Relaxed structures from a DFT study of these cases:
- an O vacancy with added N near the interface of amorphous HfO2 on amorphous In2O3
- an O vacancy near the interface of amorphous HfO2 on amorphous In2O3

They can include metastable forms and reference structures, such as a clean host or a free molecule. Learned potentials proposed many of the starting structures, and made any amorphous part.

A periodic cell (Hf40In52NO157, charge +4, net moment 1 μB), relaxed in r2SCAN:
250
Lattice="11 0 0 0 11 0 0 0 26.2338" pbc="T T T"
O 10.873 9.487 0.004
Hf 7.722 8.134 0.223
Hf 5.617 5.445 0.323
O 9.525 7.168 0.289
O 5.82 9.464 0.274
O 10.97 4.549 0.383
In 1.806 5.65 0.493
O 3.908 6.395 0.505
O 1.033 0.817 0.586
In 9.811 0.225 0.655
O 7.699 0.887 0.752
O 2.68 3.652 0.994
O 2.749 9.642 1.139
In 4.281 8.255 1.343
In 5.691 0.329 1.398
In 0.712 2.889 1.421
O 3.739 1.245 1.589
O 6.498 7.161 1.614
O 8.645 9.366 1.666
O 9.869 1.971 1.936
In 10.719 8.303 1.874
In 7.883 2.833 2.026
O 1.479 7.162 2.036
O 5.563 4.58 2.104
In 2.083 0.128 2.467
O 6.051 1.999 2.661
In 4.155 3.049 2.665
O 0.895 4.67 2.905
O 0.163 10.152 3.075
O 8.153 4.659 3.16
O 1.293 1.898 3.334
In 7.472 9.212 3.329
O 5.577 10.162 3.27
In 6.285 6.026 3.444
O 4.272 7.433 3.362
In 10.086 5.362 3.585
In 2.339 6.377 3.726
O 10.007 7.478 3.745
In 10.23 1.404 3.981
O 8.196 1.933 4.08
O 3.439 4.487 4.116
O 7.088 7.607 4.487
O 2.618 10.515 4.543
In 6.28 0.928 4.581
O 4.248 1.977 4.645
In 1.536 3.555 4.626
In 4.195 9.021 4.8
O 10.364 3.385 4.93
In 0.706 9.491 5.012
O 7.837 10.4 4.991
In 8.083 3.69 5.249
O 2.2 7.989 5.202
O 6.277 5.067 5.392
O 1.22 5.543 5.526
O 9.153 5.495 5.633
In 8.863 7.512 5.62
O 10.648 0.407 5.772
In 4.718 3.692 5.778
In 3.124 0.858 6.129
O 6.605 2.448 6.189
O 5.051 10.73 6.212
O 1.755 2.586 6.489
O 10.321 8.809 6.527
O 4.548 7.935 6.636
In 8.938 10.464 6.708
In 10.7 4.716 6.821
In 2.481 6.705 6.91
O 3.999 5.199 7.105
In 5.879 6.331 7.128
O 7.526 7.888 7.201
O 4.136 2.318 7.491
In 0.237 1.532 7.58
O 9.741 3.039 7.732
O 1.821 10.924 7.672
In 5.656 9.367 7.821
In 5.941 1.375 7.852
O 7.368 10.81 8.104
O 1.32 5.067 8.198
In 2.759 3.629 8.335
O 9.592 5.842 8.379
O 1.572 7.699 8.486
O 10.036 10.966 8.55
In 0.447 9.387 8.621
O 7.014 5.171 8.66
In 8.055 7.141 9.118
O 4.667 10.928 9.106
O 5.923 7.771 9.15
O 1.418 2.172 9.363
In 8.921 4.016 9.423
In 0.289 6.36 9.535
In 2.671 0.434 9.635
O 6.523 2.247 9.677
O 3.962 4.479 9.825
O 9.926 8.158 9.815
In 8.49 0.233 9.992
In 5.925 4.209 10.147
O 1.417 10.004 10.47
O 9.311 2.109 10.616
O 10.534 4.721 10.658
O 6.762 10.209 10.89
In 5.489 0.868 10.96
In 0.363 2.795 11.119
In 5.725 8.357 11.139
In 3.093 5.726 11.201
O 3.779 7.667 11.179
O 7.669 4.412 11.345
O 7.617 7.299 11.319
O 3.562 1.35 11.378
O 1.197 6.753 11.491
O 2.013 4.021 11.841
In 9.504 8.29 11.851
In 2.061 8.671 11.912
O 9.121 10.377 11.887
O 5.193 5.144 12.209
O 6.721 1.392 12.541
In 8.32 2.735 12.478
O 0.886 1.473 12.797
In 0.178 5.401 12.813
In 2.869 2.449 13.042
O 10.239 3.597 13.021
In 7.558 5.869 12.953
O 0.188 8.898 13.146
O 5.944 8.887 13.182
In 7.318 10.482 13.225
N 4.513 4.784 13.288
O 9.472 6.735 13.288
In 10.48 10.886 13.393
O 3.244 9.143 13.543
O 3.607 5.733 13.6
O 9.216 1.511 14.024
O 7.296 3.726 14.265
O 1.619 3.797 14.375
O 8.917 9.451 14.547
O 3.723 1.192 14.561
O 6.28 6.286 14.627
Hf 0.121 2.543 14.666
O 0.701 6.338 14.695
Hf 4.767 8.268 14.731
In 2.362 10.535 14.795
Hf 10.513 8.027 15.092
O 6.953 0.393 15.166
O 0.531 0.466 15.18
Hf 5.541 4.298 15.202
Hf 2.334 5.442 15.498
O 1.294 8.823 15.596
Hf 8.052 2.192 15.676
O 9.726 3.58 15.707
O 6.439 8.605 15.829
O 3.693 3.899 15.888
O 3.459 7.134 15.996
O 4.025 9.794 15.999
Hf 5.016 0.667 16.202
O 9.113 6.494 16.158
O 6.029 2.599 16.339
Hf 8.14 10.044 16.487
O 9.216 0.812 16.599
O 0.963 2.399 16.64
Hf 7.189 6.903 16.617
O 10.061 9.216 16.843
O 5.857 5.306 16.896
Hf 9.438 4.74 17.309
O 1.806 5.032 17.339
Hf 2.336 8.477 17.287
Hf 0.165 0.751 17.46
O 6.324 10.772 17.506
O 3.715 1.172 17.608
O 8.155 3.192 17.565
Hf 2.634 3.075 17.702
O 7.891 8.367 17.815
O 1.584 10.346 17.806
O 0.757 7.448 18.029
Hf 6.418 3.925 18.244
O 7.77 5.604 18.349
O 4.494 3.452 18.556
O 10.686 4.471 18.76
O 8.577 10.369 18.79
Hf 10.029 8.613 18.863
O 1.562 1.63 18.962
O 10.134 1.577 19.047
O 3.259 9.015 19.055
Hf 6.638 9.677 19.139
O 5.894 7.819 19.303
Hf 2.989 0.101 19.381
Hf 1.271 5.831 19.368
O 3.199 6.287 19.525
O 2.187 3.874 19.612
O 9.071 7.275 19.949
O 4.996 10.634 19.957
Hf 0.276 2.93 20.149
O 6.171 4.487 20.192
O 10.589 9.947 20.235
Hf 7.186 6.448 20.306
Hf 8.977 0.609 20.427
O 7.223 1.827 20.547
Hf 4.133 3.634 20.548
O 0.513 7.46 20.543
Hf 4.065 7.705 20.469
O 3.739 1.67 20.746
O 7.259 10.247 21.04
O 0.346 4.914 21.15
O 2.006 10.715 21.184
O 8.499 5.125 21.286
O 9.611 2.486 21.353
O 5.496 6.735 21.502
Hf 5.673 0.762 21.564
Hf 0.895 9.09 21.733
Hf 9.951 6.523 21.85
Hf 7.496 3.495 21.86
O 1.144 2.454 21.96
O 3.24 4.711 21.964
O 7.827 7.568 22.04
O 2.806 8.069 21.997
O 5.408 2.827 22.176
O 9.352 0.119 22.367
O 10.045 8.52 22.625
O 4.28 10.932 22.737
Hf 2.494 1.048 22.824
Hf 8.084 9.558 22.896
Hf 1.361 4.428 23.004
O 0.729 6.472 23.126
O 6.476 4.814 23.161
Hf 10.247 1.767 23.31
Hf 6.46 6.834 23.411
O 6.809 0.343 23.491
O 8.243 2.813 23.557
Hf 4.468 4.382 23.617
O 6.175 8.862 23.628
O 0.826 0.583 23.805
O 3.009 2.811 23.797
O 1.188 9.036 23.813
O 9.308 6.263 23.905
O 4.557 6.429 23.95
O 10.797 3.641 23.976
Hf 2.633 7.306 23.983
O 2.511 5.214 24.501
Hf 5.025 10.298 24.546
Hf 10.485 7.874 24.691
O 8.592 8.999 24.796
O 3.132 0.417 24.869
O 3.538 8.896 24.935
O 9.356 1.108 25.034
Hf 7.424 1.763 25.109
In 9.4 4.692 25.29
O 6.918 6.546 25.406
O 4.991 3.854 25.501
O 5.48 1.112 25.58
O 1.284 7.351 25.581
Hf 1.78 10.079 25.57
In 3.529 2.231 25.871
O 7.805 3.613 26.201

A periodic cell (Hf40In52NO157, charge +3), relaxed in r2SCAN:
250
Lattice="11 0 0 0 11 0 0 0 26.2338" pbc="T T T"
O 10.873 9.492 -0.001
Hf 7.72 8.138 0.214
Hf 5.614 5.455 0.317
O 9.523 7.175 0.283
O 5.819 9.472 0.271
O 10.966 4.55 0.37
In 1.802 5.652 0.482
O 3.903 6.405 0.497
O 1.028 0.824 0.585
In 9.81 0.229 0.652
O 7.696 0.893 0.748
O 2.675 3.657 0.99
O 2.745 9.648 1.135
In 4.28 8.264 1.338
In 5.686 0.339 1.395
In 0.705 2.896 1.421
O 3.733 1.252 1.587
O 6.494 7.165 1.605
O 8.642 9.374 1.657
O 9.861 1.975 1.937
In 10.714 8.306 1.869
In 7.877 2.843 2.023
O 1.473 7.16 2.028
O 5.553 4.593 2.101
In 2.076 0.134 2.464
O 6.044 2.008 2.656
In 4.149 3.058 2.664
O 0.883 4.665 2.894
O 0.163 10.148 3.07
O 8.141 4.668 3.157
O 1.283 1.902 3.333
In 7.473 9.227 3.324
O 5.574 10.171 3.262
In 6.273 6.039 3.445
O 4.266 7.444 3.356
In 10.08 5.363 3.589
In 2.33 6.386 3.722
O 9.988 7.476 3.729
In 10.217 1.419 3.987
O 8.183 1.949 4.08
O 3.428 4.5 4.111
O 7.081 7.623 4.478
O 2.614 10.529 4.542
In 6.269 0.939 4.584
O 4.239 1.995 4.643
In 1.527 3.563 4.627
In 4.191 9.031 4.8
O 10.351 3.397 4.925
In 0.706 9.509 5.016
O 7.838 10.417 4.981
In 8.062 3.706 5.249
O 2.196 7.999 5.195
O 6.261 5.088 5.396
O 1.195 5.558 5.501
O 9.139 5.503 5.631
In 8.853 7.52 5.614
O 10.64 0.415 5.77
In 4.703 3.71 5.783
In 3.118 0.873 6.136
O 6.59 2.463 6.186
O 5.043 10.744 6.195
O 1.745 2.589 6.482
O 10.316 8.813 6.51
O 4.548 7.953 6.629
In 8.931 10.463 6.709
In 10.682 4.719 6.821
In 2.461 6.705 6.903
O 3.982 5.214 7.106
In 5.858 6.347 7.159
O 7.534 7.912 7.201
O 4.125 2.343 7.492
In 0.234 1.537 7.586
O 9.723 3.035 7.726
O 1.817 10.93 7.674
In 5.653 9.392 7.816
In 5.935 1.41 7.867
O 7.362 10.838 8.091
O 1.308 5.069 8.162
In 2.761 3.654 8.377
O 9.595 5.84 8.383
O 1.565 7.701 8.476
O 10.033 10.959 8.546
In 0.445 9.386 8.637
O 6.984 5.191 8.666
In 8.059 7.139 9.111
O 5.91 7.793 9.133
O 4.663 10.95 9.093
O 1.414 2.178 9.36
In 8.919 4.011 9.431
In 0.316 6.342 9.548
In 2.671 0.45 9.646
O 6.511 2.276 9.684
O 9.937 8.151 9.817
O 3.935 4.519 9.857
In 8.489 0.228 9.995
In 5.907 4.237 10.193
O 1.432 10.001 10.472
O 9.323 2.084 10.618
O 10.539 4.706 10.645
O 6.753 10.224 10.869
In 5.487 0.889 10.966
In 0.369 2.774 11.14
In 5.729 8.37 11.131
O 3.807 7.644 11.235
O 7.732 4.401 11.299
O 7.604 7.301 11.289
O 3.565 1.388 11.37
In 3.161 5.691 11.38
O 1.212 6.752 11.494
O 1.939 4.047 11.838
In 9.495 8.268 11.853
In 2.064 8.655 11.911
O 9.116 10.358 11.885
O 5.321 5.024 12.234
O 6.734 1.393 12.538
In 8.329 2.74 12.478
O 0.916 1.463 12.81
In 0.162 5.397 12.794
In 7.488 5.851 12.913
In 2.989 2.59 13.04
O 10.246 3.58 13.019
O 0.179 8.891 13.139
O 5.954 8.903 13.177
In 7.33 10.489 13.232
N 4.517 4.486 13.271
O 9.437 6.709 13.269
In 10.497 10.89 13.371
O 3.246 9.147 13.537
O 3.656 5.611 13.658
O 9.214 1.496 14.017
O 7.31 3.733 14.272
O 1.625 3.79 14.387
O 3.746 1.208 14.559
O 6.278 6.303 14.633
O 8.916 9.445 14.552
Hf 0.144 2.529 14.651
O 0.704 6.346 14.675
Hf 4.773 8.258 14.718
In 2.377 10.57 14.759
Hf 10.519 8.031 15.085
O 6.953 0.398 15.167
O 0.529 0.458 15.183
Hf 5.527 4.324 15.164
Hf 2.357 5.445 15.454
O 1.291 8.844 15.58
Hf 8.05 2.204 15.667
O 9.742 3.571 15.702
O 6.43 8.614 15.831
O 3.692 3.887 15.925
O 3.451 7.155 15.993
O 4.018 9.801 15.989
Hf 5.014 0.682 16.19
O 9.126 6.5 16.156
O 6.029 2.612 16.331
Hf 8.142 10.051 16.481
O 9.211 0.818 16.602
O 0.97 2.393 16.639
Hf 7.189 6.907 16.599
O 10.067 9.23 16.846
O 5.835 5.347 16.9
Hf 9.448 4.743 17.289
O 1.811 5.044 17.323
Hf 2.344 8.495 17.256
Hf 0.163 0.751 17.45
O 6.327 10.778 17.505
O 3.715 1.17 17.609
O 8.151 3.21 17.553
Hf 2.64 3.094 17.676
O 7.893 8.373 17.811
O 1.582 10.354 17.81
O 0.765 7.46 18.019
Hf 6.404 3.948 18.206
O 7.776 5.615 18.337
O 4.496 3.442 18.559
O 10.688 4.474 18.752
O 8.579 10.372 18.795
Hf 10.036 8.617 18.852
O 1.558 1.632 18.967
O 10.129 1.582 19.043
O 3.26 9.015 19.047
Hf 6.64 9.683 19.129
Hf 1.279 5.835 19.338
O 5.895 7.826 19.304
Hf 2.986 0.108 19.363
O 3.209 6.277 19.532
O 2.188 3.881 19.602
O 9.08 7.273 19.943
O 4.995 10.64 19.953
Hf 0.281 2.933 20.133
O 6.178 4.489 20.176
O 10.592 9.949 20.233
Hf 7.19 6.448 20.285
Hf 8.981 0.612 20.424
Hf 4.134 3.639 20.536
O 0.521 7.463 20.533
Hf 4.068 7.709 20.457
O 7.228 1.823 20.557
O 3.739 1.676 20.748
O 7.255 10.251 21.04
O 0.348 4.921 21.143
O 2.009 10.718 21.184
O 9.615 2.492 21.35
O 8.498 5.132 21.285
O 5.5 6.731 21.494
Hf 5.67 0.767 21.553
Hf 0.899 9.092 21.722
Hf 7.497 3.499 21.849
Hf 9.957 6.527 21.833
O 1.145 2.459 21.956
O 3.24 4.713 21.963
O 7.828 7.578 22.029
O 2.814 8.073 21.994
O 5.41 2.834 22.17
O 9.353 0.123 22.367
O 10.047 8.524 22.618
O 4.283 10.938 22.737
Hf 2.495 1.052 22.814
Hf 8.084 9.56 22.887
Hf 1.361 4.434 22.989
O 0.732 6.481 23.119
O 6.479 4.814 23.162
Hf 10.25 1.774 23.301
Hf 6.462 6.836 23.394
O 6.812 0.344 23.498
O 8.243 2.818 23.552
Hf 4.47 4.384 23.609
O 6.176 8.864 23.629
O 0.829 0.591 23.803
O 3.014 2.813 23.794
O 1.189 9.042 23.807
O 9.309 6.268 23.897
O 4.557 6.432 23.943
O 10.798 3.649 23.966
Hf 2.635 7.31 23.975
O 2.508 5.218 24.495
Hf 5.027 10.304 24.542
Hf 10.485 7.878 24.68
O 8.594 9.005 24.79
O 3.133 0.42 24.868
O 3.538 8.9 24.932
O 9.36 1.118 25.032
Hf 7.426 1.764 25.101
In 9.396 4.692 25.275
O 6.915 6.551 25.397
O 4.986 3.862 25.499
O 5.478 1.12 25.578
O 1.283 7.357 25.574
Hf 1.779 10.082 25.563
In 3.525 2.237 25.866
O 7.803 3.618 26.196

A periodic cell (Hf40In52NO157, charge -1), relaxed in r2SCAN:
250
Lattice="11 0 0 0 11 0 0 0 26.2338" pbc="T T T"
O 10.889 9.498 0.015
Hf 7.723 8.149 0.205
Hf 5.574 5.497 0.321
O 9.53 7.154 0.261
O 5.847 9.481 0.256
O 10.994 4.584 0.41
O 3.891 6.469 0.532
In 9.845 0.241 0.63
O 1.071 0.841 0.573
In 1.811 5.708 0.568
O 7.739 0.875 0.747
O 2.723 3.689 0.996
O 2.801 9.68 1.118
In 5.734 0.355 1.39
In 0.766 2.922 1.423
In 4.334 8.304 1.428
O 3.784 1.282 1.597
O 6.497 7.206 1.644
O 8.67 9.339 1.667
O 9.906 1.992 1.891
In 10.723 8.326 1.898
In 7.93 2.877 2.042
O 5.578 4.619 2.101
O 1.509 7.247 2.081
In 2.125 0.155 2.451
O 6.101 2.029 2.639
In 4.188 3.079 2.701
O 1.016 4.753 2.898
O 8.261 4.745 2.999
O 0.203 10.183 3.067
O 5.623 10.165 3.214
O 1.372 1.955 3.291
In 7.484 9.176 3.329
O 4.254 7.503 3.401
In 6.504 5.937 3.451
In 10.154 5.331 3.622
O 10.03 7.451 3.74
In 2.358 6.44 3.792
In 10.282 1.425 3.914
O 8.242 2.006 4.092
O 3.499 4.515 4.179
O 7.163 7.574 4.501
O 2.681 10.557 4.496
In 6.336 0.948 4.57
O 4.346 2.001 4.648
O 10.423 3.414 4.749
In 1.568 3.607 4.669
In 4.235 9.043 4.861
O 7.902 10.435 4.924
In 0.798 9.591 5.043
O 2.242 8.042 5.284
O 6.423 4.998 5.409
In 8.302 3.569 5.536
O 1.261 5.587 5.566
In 8.963 7.511 5.648
O 10.706 0.462 5.687
O 9.236 5.481 5.681
In 4.798 3.711 5.822
In 3.2 0.865 6.135
O 6.683 2.375 6.228
O 5.096 10.681 6.152
O 1.823 2.536 6.429
O 10.37 8.886 6.464
O 4.627 7.908 6.643
In 8.987 10.537 6.662
In 10.756 4.937 7.047
In 2.628 6.719 6.994
O 4.187 5.191 7.233
In 6.029 6.326 7.158
O 7.6 7.878 7.185
O 9.62 3.089 7.409
In 0.325 1.574 7.533
O 4.203 2.334 7.469
O 1.877 10.876 7.589
In 5.992 1.353 7.886
In 5.728 9.314 7.897
O 1.587 5.011 8.124
O 7.398 10.754 8.061
O 10.111 6.478 8.315
O 10.117 0.093 8.391
In 2.976 3.6 8.576
O 7.287 5.117 8.585
O 1.707 7.688 8.571
In 0.366 9.248 8.577
O 4.693 10.931 8.994
In 8.283 7.147 9.089
O 5.961 7.607 9.099
In 8.686 3.462 9.337
O 1.508 2.145 9.355
In 2.651 0.318 9.592
O 6.608 2.356 9.616
In 0.744 6.042 9.73
O 9.561 8.856 9.687
O 10.469 4.325 9.904
In 8.613 10.788 10
O 4.032 4.216 10.205
In 6.027 4.466 10.187
O 1.332 9.966 10.43
O 9.321 1.785 10.626
O 6.674 9.975 10.784
In 5.57 0.774 10.878
In 0.35 2.883 11.085
O 7.95 7.286 11.177
O 3.586 7.448 11.188
In 5.689 7.982 11.16
O 3.59 1.083 11.332
O 7.849 4.242 11.276
O 0.479 7.155 11.445
O 1.662 4.734 11.5
O 5.769 5.886 11.72
In 9.708 8.265 11.809
In 2.02 8.599 11.854
In 3.668 5.447 12.041
O 9.027 10.271 12.066
In 8.265 2.573 12.431
O 6.746 1.143 12.494
O 0.962 1.589 12.729
In 7.701 5.84 12.732
O 10.226 3.685 12.849
In 3.045 2.22 13.03
In 0.251 5.504 12.955
O 4.515 3.604 13.069
O 5.847 8.659 13.176
In 10.495 -0.001 13.319
O 0.217 9.057 13.285
In 7.203 10.23 13.254
O 9.527 6.793 13.4
O 3.126 9.101 13.541
O 9.273 1.57 14.011
O 7.197 3.486 14.146
N 4.003 6.066 14.139
O 1.591 3.934 14.209
O 3.655 1.012 14.606
Hf 0.117 2.667 14.604
O 6.832 6.005 14.597
Hf 4.502 8.054 14.683
O 8.741 9.293 14.695
Hf 5.351 4.39 14.756
O 0.777 6.447 14.75
In 2.245 10.44 14.828
O 0.504 0.563 15.136
Hf 10.449 8.03 15.126
O 6.895 0.363 15.15
Hf 2.464 5.538 15.485
Hf 7.917 2.242 15.604
O 9.687 3.677 15.632
O 1.193 8.845 15.724
O 6.141 8.411 15.847
O 3.592 3.853 15.929
O 3.814 9.788 16.142
Hf 4.918 0.635 16.203
O 5.909 2.594 16.296
O 9.268 6.58 16.294
Hf 7.152 6.854 16.431
O 3.338 7.204 16.366
Hf 8.091 10.106 16.489
O 9.132 0.869 16.589
O 0.882 2.468 16.607
O 5.7 5.382 16.7
O 10.066 9.443 16.915
Hf 9.411 4.77 17.279
Hf 0.08 0.776 17.396
O 1.762 5.08 17.397
Hf 2.298 8.564 17.377
O 8.051 3.27 17.458
O 6.248 10.719 17.478
O 3.668 1.196 17.646
Hf 2.567 3.162 17.634
O 7.854 8.398 17.759
O 1.517 10.445 17.894
Hf 6.236 4.003 17.975
O 0.671 7.517 18.145
O 7.657 5.636 18.241
O 4.394 3.481 18.556
O 10.611 4.47 18.797
Hf 9.929 8.633 18.794
O 8.479 10.408 18.826
O 10.081 1.57 19.045
O 1.495 1.697 18.96
Hf 6.58 9.684 19.119
O 3.167 9.053 19.223
Hf 2.923 0.178 19.362
Hf 1.226 5.841 19.353
O 5.848 7.846 19.379
O 3.172 6.258 19.609
O 2.13 3.906 19.658
O 9.082 7.189 19.898
O 4.969 10.736 19.904
Hf 0.243 2.944 20.131
O 6.151 4.469 20.08
Hf 7.162 6.401 20.194
O 10.506 9.897 20.248
Hf 8.95 0.605 20.43
Hf 4.092 3.695 20.519
Hf 4.042 7.681 20.516
O 7.213 1.8 20.599
O 0.536 7.418 20.669
O 3.678 1.721 20.785
O 7.185 10.245 21.066
O 0.289 4.918 21.2
O 1.936 10.764 21.219
O 9.588 2.495 21.348
O 8.434 5.143 21.301
Hf 5.622 0.786 21.521
O 5.501 6.646 21.515
Hf 0.862 9.103 21.724
Hf 7.457 3.492 21.827
Hf 9.917 6.536 21.829
O 1.094 2.473 22.004
O 3.201 4.728 22.001
O 7.816 7.607 21.986
O 2.81 8.067 22.061
O 5.381 2.862 22.152
O 9.341 0.122 22.378
O 10.03 8.528 22.641
O 4.273 10.933 22.734
Hf 2.479 1.065 22.823
Hf 8.057 9.559 22.879
Hf 1.325 4.451 23.026
O 6.48 4.774 23.218
O 0.653 6.46 23.232
Hf 10.244 1.79 23.284
Hf 6.517 6.795 23.369
O 6.803 0.312 23.534
O 8.218 2.765 23.51
Hf 4.456 4.396 23.618
O 6.177 8.824 23.648
O 0.826 0.6 23.832
O 3.007 2.82 23.825
O 1.174 9.04 23.819
O 9.207 6.286 23.891
O 10.759 3.658 24.013
O 4.588 6.43 23.984
Hf 2.647 7.31 24.012
O 2.508 5.231 24.521
Hf 5.049 10.306 24.535
Hf 10.489 7.871 24.678
O 8.6 9.019 24.8
O 3.154 0.426 24.872
O 3.545 8.913 24.916
O 9.377 1.122 25.025
Hf 7.45 1.764 25.1
In 9.405 4.757 25.328
O 6.908 6.556 25.424
O 4.985 3.887 25.519
O 5.496 1.136 25.586
O 1.297 7.389 25.613
Hf 1.799 10.083 25.558
In 3.549 2.244 25.879
O 7.851 3.595 26.183

A periodic cell (Hf40In52NO157, net moment 1 μB), relaxed in r2SCAN:
250
Lattice="11 0 0 0 11 0 0 0 26.2338" pbc="T T T"
O 10.888 9.493 0.009
Hf 7.723 8.138 0.213
Hf 5.577 5.49 0.325
O 9.531 7.155 0.27
O 5.84 9.472 0.261
O 10.989 4.576 0.403
O 3.889 6.457 0.526
In 9.841 0.235 0.639
O 1.065 0.841 0.568
In 1.807 5.698 0.572
O 7.735 0.871 0.748
O 2.72 3.683 0.993
O 2.792 9.683 1.112
In 5.73 0.349 1.392
In 0.761 2.915 1.413
In 4.314 8.297 1.413
O 3.782 1.279 1.595
O 6.496 7.189 1.636
O 8.665 9.341 1.668
O 9.901 1.993 1.895
In 10.725 8.326 1.894
In 7.925 2.874 2.042
O 5.58 4.611 2.103
O 1.515 7.251 2.073
In 2.12 0.157 2.449
O 6.099 2.022 2.642
In 4.188 3.076 2.697
O 1.007 4.757 2.89
O 8.252 4.736 3.018
O 0.196 10.19 3.055
O 5.617 10.173 3.228
O 1.366 1.959 3.288
In 7.483 9.191 3.333
O 4.255 7.506 3.393
In 6.493 5.945 3.451
In 10.147 5.343 3.61
O 10.043 7.466 3.748
In 2.359 6.445 3.783
In 10.282 1.442 3.921
O 8.242 2.011 4.098
O 3.499 4.519 4.169
O 7.164 7.581 4.495
O 2.669 10.566 4.501
In 6.33 0.956 4.574
O 4.339 2.004 4.652
In 1.574 3.611 4.656
O 10.428 3.431 4.776
In 4.225 9.053 4.848
O 7.888 10.442 4.937
In 0.779 9.586 5.024
O 2.232 8.051 5.272
O 6.406 5.013 5.415
In 8.283 3.589 5.517
O 1.272 5.595 5.556
O 10.707 0.472 5.691
O 9.216 5.496 5.66
In 8.955 7.526 5.652
In 4.788 3.718 5.818
In 3.19 0.872 6.138
O 6.678 2.389 6.229
O 5.083 10.689 6.166
O 1.825 2.559 6.434
O 10.36 8.901 6.469
O 4.608 7.916 6.636
In 8.983 10.556 6.663
In 10.753 4.936 6.99
In 2.612 6.737 6.985
O 4.164 5.201 7.23
In 6.008 6.34 7.151
O 7.574 7.894 7.181
O 9.622 3.113 7.431
In 0.317 1.599 7.529
O 4.198 2.342 7.475
O 1.873 10.905 7.617
In 5.992 1.377 7.896
In 5.71 9.337 7.876
O 1.551 5.021 8.126
O 7.392 10.771 8.073
O 10.066 6.453 8.279
O 10.11 0.118 8.394
In 2.96 3.623 8.547
O 7.268 5.148 8.603
O 1.681 7.702 8.562
In 0.383 9.3 8.571
O 4.692 10.957 9.024
In 8.267 7.172 9.074
O 5.933 7.643 9.101
In 8.688 3.508 9.345
O 1.49 2.18 9.36
In 2.654 0.37 9.616
O 6.606 2.391 9.625
In 0.679 6.077 9.69
O 9.567 8.863 9.675
O 10.429 4.381 10.012
In 8.615 10.811 9.989
O 4.028 4.25 10.176
In 6.025 4.491 10.199
O 1.343 9.998 10.436
O 9.314 1.817 10.63
O 6.676 10.01 10.829
In 5.567 0.813 10.885
In 0.342 2.879 11.095
O 7.924 7.307 11.168
O 3.568 7.464 11.226
In 5.682 8.018 11.151
O 3.595 1.192 11.343
O 7.819 4.273 11.315
O 0.473 7.157 11.433
O 1.657 4.721 11.537
O 5.723 5.923 11.755
In 9.699 8.275 11.79
In 3.623 5.457 11.948
In 1.996 8.626 11.864
O 9.047 10.29 12.044
In 8.275 2.594 12.442
O 6.733 1.187 12.508
O 0.953 1.584 12.743
In 7.669 5.884 12.741
O 10.227 3.68 12.886
In 0.209 5.516 12.925
In 3.032 2.286 13.065
O 4.456 3.764 13.124
O 5.878 8.675 13.172
In 7.226 10.269 13.225
O 0.226 9.043 13.273
In 10.496 10.984 13.33
O 9.507 6.815 13.391
O 3.162 9.182 13.503
O 9.273 1.561 14.019
O 7.187 3.447 14.179
O 1.624 3.886 14.213
N 4.037 6.117 14.21
O 3.671 1.047 14.616
Hf 0.115 2.646 14.611
O 6.834 5.968 14.627
Hf 4.558 8.186 14.679
O 8.777 9.324 14.663
Hf 5.41 4.336 14.848
O 0.75 6.396 14.753
In 2.256 10.467 14.825
O 0.503 0.548 15.144
Hf 10.452 8.026 15.121
O 6.902 0.357 15.153
Hf 2.406 5.447 15.506
Hf 7.946 2.213 15.627
O 9.691 3.649 15.65
O 1.221 8.83 15.688
O 6.217 8.443 15.824
O 3.598 3.82 15.951
O 3.865 9.767 16.089
Hf 4.945 0.649 16.205
O 3.351 7.163 16.24
O 5.918 2.599 16.303
O 9.252 6.56 16.287
Hf 7.159 6.84 16.459
Hf 8.095 10.071 16.48
O 9.149 0.833 16.595
O 0.896 2.447 16.614
O 5.707 5.363 16.739
O 10.069 9.38 16.896
Hf 9.413 4.755 17.289
Hf 2.304 8.52 17.344
Hf 0.096 0.755 17.404
O 1.756 5.056 17.379
O 8.061 3.244 17.481
O 6.259 10.718 17.483
O 3.675 1.17 17.644
Hf 2.585 3.11 17.661
O 7.857 8.377 17.765
O 1.543 10.404 17.853
Hf 6.263 3.989 18.025
O 0.695 7.491 18.12
O 7.672 5.62 18.259
O 4.415 3.445 18.568
O 10.623 4.458 18.792
Hf 9.944 8.614 18.802
O 8.501 10.381 18.819
O 10.089 1.558 19.041
O 1.505 1.655 18.963
Hf 6.592 9.668 19.121
O 3.189 9.026 19.174
Hf 2.936 0.136 19.369
Hf 1.229 5.826 19.365
O 5.855 7.828 19.362
O 2.14 3.883 19.643
O 3.172 6.257 19.576
O 9.079 7.191 19.905
O 4.973 10.696 19.919
Hf 0.249 2.924 20.133
O 6.154 4.461 20.101
Hf 7.165 6.398 20.219
O 10.528 9.891 20.237
Hf 8.956 0.591 20.427
Hf 4.105 3.658 20.533
Hf 4.045 7.67 20.504
O 7.218 1.787 20.592
O 0.529 7.408 20.644
O 3.686 1.69 20.783
O 7.203 10.229 21.058
O 0.303 4.902 21.189
O 1.952 10.734 21.211
O 9.595 2.478 21.346
O 8.449 5.124 21.295
Hf 5.638 0.761 21.535
O 5.497 6.654 21.511
Hf 0.867 9.084 21.725
Hf 7.465 3.478 21.832
Hf 9.922 6.519 21.835
O 1.104 2.454 21.993
O 3.212 4.714 21.987
O 7.818 7.584 21.994
O 2.806 8.052 22.044
O 5.388 2.838 22.156
O 9.347 0.106 22.373
O 10.031 8.512 22.635
O 4.274 10.916 22.734
Hf 2.488 1.051 22.82
Hf 8.063 9.546 22.882
Hf 1.335 4.434 23.021
O 6.477 4.772 23.2
O 0.667 6.449 23.209
Hf 10.248 1.771 23.287
Hf 6.506 6.793 23.38
O 6.803 0.308 23.518
O 8.226 2.762 23.516
Hf 4.457 4.388 23.619
O 6.176 8.822 23.642
O 0.832 0.583 23.826
O 3.008 2.811 23.815
O 1.173 9.026 23.817
O 9.226 6.27 23.895
O 10.771 3.64 24.005
O 4.582 6.424 23.978
Hf 2.642 7.3 24.008
O 2.513 5.219 24.51
Hf 5.046 10.295 24.54
Hf 10.487 7.861 24.683
O 8.597 9.002 24.798
O 3.155 0.423 24.869
O 3.539 8.905 24.916
O 9.376 1.105 25.023
Hf 7.449 1.755 25.103
In 9.407 4.731 25.317
O 6.91 6.546 25.42
O 4.99 3.878 25.516
O 5.498 1.124 25.582
O 1.29 7.365 25.605
Hf 1.793 10.085 25.552
In 3.55 2.239 25.877
O 7.849 3.585 26.182
